Relaxed structures: F-43m CdTe(110) on P-31m CdAs2O6(10-12)

3 cells of CdTe(110) on 2 of CdAs2O6(10-12), with [1-10] along [1-210]; the film is strained by +5.0% and −0.9% in the plane and −1.1% along its normal. The learned potential PET-MAD placed the film on the substrate, for up to three pairs of terminations. DFT then relaxed up to 6 Å on each side of the interface, with the rest of the substrate held and the rest of the film rigid, and the same atoms of each slab alone.

The interface (36 As, 48 Cd, 108 O and 30 Te atoms), relaxed in r2SCAN+rVV10:
222
Lattice="4.8442 0 0 0 19.4099 0 0 0 53.76" pbc="T T F"
O 4.348 2.296 6.526
O 0.499 5.214 6.519
O 4.348 12.001 6.526
O 0.499 14.919 6.519
As 0.313 3.596 7.21
O 3.324 6.841 7.236
As 0.313 13.3 7.21
O 3.324 16.546 7.236
Cd 4.793 0.381 7.559
Cd 4.793 10.086 7.559
O 0.885 7.805 7.72
O 0.885 17.51 7.72
O 1.753 3.002 7.757
O 1.753 12.707 7.757
As 4.802 6.199 8.025
As 4.802 15.904 8.025
O 4.262 4.431 8.495
O 4.262 14.136 8.495
O 2.994 9.188 8.562
O 2.994 18.893 8.562
As 2.412 7.415 8.691
As 2.412 17.12 8.691
O 1.482 5.883 9.013
O 1.482 15.588 9.013
O 0.923 0.786 9.48
O 3.921 6.787 9.548
O 0.923 10.491 9.48
O 3.921 16.492 9.548
Cd 2.414 3.832 9.64
Cd 2.414 13.537 9.64
O 3.363 1.659 9.983
O 3.363 11.364 9.983
As 2.439 0.092 10.231
As 2.439 9.796 10.231
O 1.811 8.102 10.323
O 1.811 17.807 10.323
O 0.616 3.014 10.808
O 0.616 12.719 10.808
As 0.011 1.291 10.981
As 0.011 10.996 10.981
O 3.948 9.41 11.203
O 3.948 19.115 11.203
O 3.337 4.391 11.582
Cd 0.005 7.334 11.597
O 3.337 14.096 11.582
Cd 0.005 17.039 11.597
O 1.532 0.62 11.751
O 1.532 10.325 11.751
O 0.91 5.279 12.099
O 0.91 14.984 12.099
As 0 3.71 12.37
As 0 13.415 12.37
O 4.242 1.986 12.552
O 4.242 11.691 12.552
O 3.025 6.642 12.891
O 3.025 16.347 12.891
As 2.422 4.919 13.073
As 2.422 14.624 13.073
O 1.512 3.349 13.344
O 1.512 13.054 13.344
O 0.91 8.004 13.683
O 0.91 17.709 13.683
Cd 2.422 1.275 13.775
Cd 2.422 10.98 13.775
O 3.934 4.251 13.868
O 3.934 13.956 13.868
O 3.332 8.906 14.207
O 3.332 18.611 14.207
As 2.422 7.337 14.478
As 2.422 17.041 14.478
O 1.82 5.613 14.66
O 1.82 15.318 14.66
O 0.602 0.564 14.999
O 0.602 10.269 14.999
As 0 8.546 15.181
As 0 18.25 15.181
O 3.934 6.976 15.452
O 3.934 16.681 15.452
O 3.332 1.926 15.791
O 3.332 11.631 15.791
Cd 0 4.902 15.884
Cd 0 14.607 15.884
O 1.512 7.878 15.976
O 1.512 17.583 15.976
O 0.91 2.828 16.316
O 0.91 12.533 16.316
As 0 1.259 16.587
As 0 10.963 16.587
O 4.242 9.24 16.768
O 4.242 18.945 16.768
O 3.025 4.191 17.108
O 3.025 13.896 17.108
As 2.422 2.467 17.289
As 2.422 12.173 17.289
O 1.512 0.898 17.56
O 1.512 10.603 17.56
O 0.91 5.553 17.9
O 0.91 15.258 17.9
Cd 2.422 8.529 17.992
Cd 2.422 18.234 17.992
O 3.934 1.8 18.085
O 3.934 11.505 18.085
O 3.332 6.455 18.424
O 3.332 16.16 18.424
As 2.422 4.886 18.695
As 2.422 14.59 18.695
O 1.82 3.162 18.877
O 1.82 12.867 18.877
O 0.602 7.818 19.216
O 0.602 17.523 19.216
As 0 6.095 19.398
As 0 15.799 19.398
O 3.934 4.525 19.669
O 3.934 14.23 19.669
O 3.331 9.159 20.017
O 3.302 18.881 19.98
Cd 4.833 2.49 20.115
Cd 4.841 12.137 20.055
O 1.518 5.438 20.2
O 1.514 15.154 20.195
O 0.876 0.386 20.491
O 0.904 10.071 20.541
As 0.002 8.5 20.811
As 4.822 18.224 20.758
O 4.234 6.792 20.992
O 4.23 16.511 20.966
O 2.979 1.742 21.303
O 3.01 11.442 21.254
As 2.381 0.033 21.464
As 2.422 9.716 21.499
O 1.512 8.153 21.795
O 1.47 17.877 21.783
O 0.933 12.864 22
O 0.878 3.076 22.172
Cd 2.479 15.862 22.227
O 3.897 18.755 22.239
Cd 2.444 6.098 22.331
O 3.932 9.067 22.31
O 3.371 13.765 22.498
O 3.319 3.956 22.659
As 2.436 12.199 22.807
As 2.395 2.415 22.921
O 1.798 0.652 23.071
O 1.837 10.471 23.072
O 0.651 15.132 23.385
O 0.618 5.341 23.491
As 0.016 13.373 23.487
As 4.816 3.577 23.707
O 3.953 11.819 23.731
O 3.886 1.97 23.897
O 3.462 16.773 24.172
Cd 4.771 19.148 24.158
Cd 0.065 9.71 24.307
O 1.545 12.797 24.294
O 3.176 6.684 24.439
O 1.519 2.86 24.458
O 0.72 7.697 24.845
As 4.62 15.766 24.817
As 4.709 6.122 24.925
O 4.073 14.105 25.029
O 4.215 4.24 25.196
O 0.742 16.23 26.05
Cd 2.487 1.624 26.217
Cd 2.345 7.551 26.399
Cd 2.538 12.972 26.615
Te 0.111 11.353 26.706
Te 0.069 0.039 26.8
Te 0.094 6.113 27.502
Cd 0.253 16.781 28.356
Te 2.664 15.133 28.615
Te 2.5 2.472 28.923
Te 2.565 8.846 28.916
Cd 0.071 3.775 29.027
Cd 0.145 10.176 29.183
Cd 2.603 0.696 31.136
Te 0.181 5.62 31.135
Cd 2.603 7.166 31.136
Te 0.181 12.09 31.135
Cd 2.603 13.636 31.136
Te 0.181 18.56 31.135
Te 2.603 2.385 33.416
Cd 0.181 3.931 33.417
Te 2.603 8.855 33.416
Cd 0.181 10.401 33.417
Te 2.603 15.325 33.416
Cd 0.181 16.871 33.417
Cd 2.603 0.696 35.698
Te 0.181 5.62 35.697
Cd 2.603 7.166 35.698
Te 0.181 12.09 35.697
Cd 2.603 13.636 35.698
Te 0.181 18.56 35.697
Te 2.603 2.385 37.978
Cd 0.181 3.931 37.979
Te 2.603 8.855 37.978
Cd 0.181 10.401 37.979
Te 2.603 15.325 37.978
Cd 0.181 16.871 37.979
Cd 2.603 0.696 40.26
Te 0.181 5.62 40.259
Cd 2.603 7.166 40.26
Te 0.181 12.09 40.259
Cd 2.603 13.636 40.26
Te 0.181 18.56 40.259
Te 2.603 2.385 42.54
Cd 0.181 3.931 42.541
Te 2.603 8.855 42.54
Cd 0.181 10.401 42.541
Te 2.603 15.325 42.54
Cd 0.181 16.871 42.541
Te 0.181 5.651 44.792
Te 0.181 12.121 44.792
Te 0.181 18.591 44.792
Cd 2.606 0.726 44.873
Cd 2.606 7.196 44.873
Cd 2.606 13.666 44.873
Cd 0.187 3.447 46.508
Cd 0.187 9.917 46.508
Cd 0.187 16.387 46.508
Te 2.609 2.226 47.251
Te 2.609 8.696 47.251
Te 2.609 15.166 47.251

The strained slab of F-43m CdTe(110) alone (30 Cd and 30 Te atoms), relaxed in r2SCAN+rVV10:
60
Lattice="4.8442 0 0 0 19.4099 0 0 0 34.56" pbc="T T F"
Te 0.153 5.478 6.864
Te 0.153 11.948 6.864
Te 0.152 18.421 6.864
Cd 2.574 0.226 7.611
Cd 2.577 6.697 7.61
Cd 2.575 13.166 7.609
Cd 0.152 3.983 9.245
Cd 0.151 10.452 9.245
Cd 0.151 16.924 9.244
Te 2.572 2.434 9.325
Te 2.572 8.904 9.324
Te 2.571 15.375 9.323
Cd 2.57 0.715 11.581
Te 0.148 5.639 11.581
Cd 2.57 7.185 11.581
Te 0.148 12.109 11.581
Cd 2.57 13.655 11.581
Te 0.148 18.579 11.581
Te 2.57 2.404 13.862
Cd 0.148 3.95 13.862
Te 2.57 8.874 13.862
Cd 0.148 10.42 13.862
Te 2.57 15.344 13.862
Cd 0.148 16.89 13.862
Cd 2.57 0.715 16.143
Te 0.148 5.639 16.143
Cd 2.57 7.185 16.143
Te 0.148 12.109 16.143
Cd 2.57 13.655 16.143
Te 0.148 18.579 16.143
Te 2.57 2.404 18.424
Cd 0.148 3.95 18.424
Te 2.57 8.874 18.424
Cd 0.148 10.42 18.424
Te 2.57 15.344 18.424
Cd 0.148 16.89 18.424
Cd 2.57 0.715 20.705
Te 0.148 5.639 20.705
Cd 2.57 7.185 20.705
Te 0.148 12.109 20.705
Cd 2.57 13.655 20.705
Te 0.148 18.579 20.705
Te 2.57 2.404 22.986
Cd 0.148 3.95 22.986
Te 2.57 8.874 22.986
Cd 0.148 10.42 22.986
Te 2.57 15.344 22.986
Cd 0.148 16.89 22.986
Te 0.149 5.67 25.238
Te 0.149 12.14 25.238
Te 0.149 18.61 25.238
Cd 2.573 0.745 25.319
Cd 2.573 7.215 25.319
Cd 2.573 13.685 25.319
Cd 0.154 3.466 26.954
Cd 0.154 9.936 26.954
Cd 0.154 16.406 26.954
Te 2.576 2.245 27.696
Te 2.576 8.715 27.696
Te 2.576 15.185 27.696
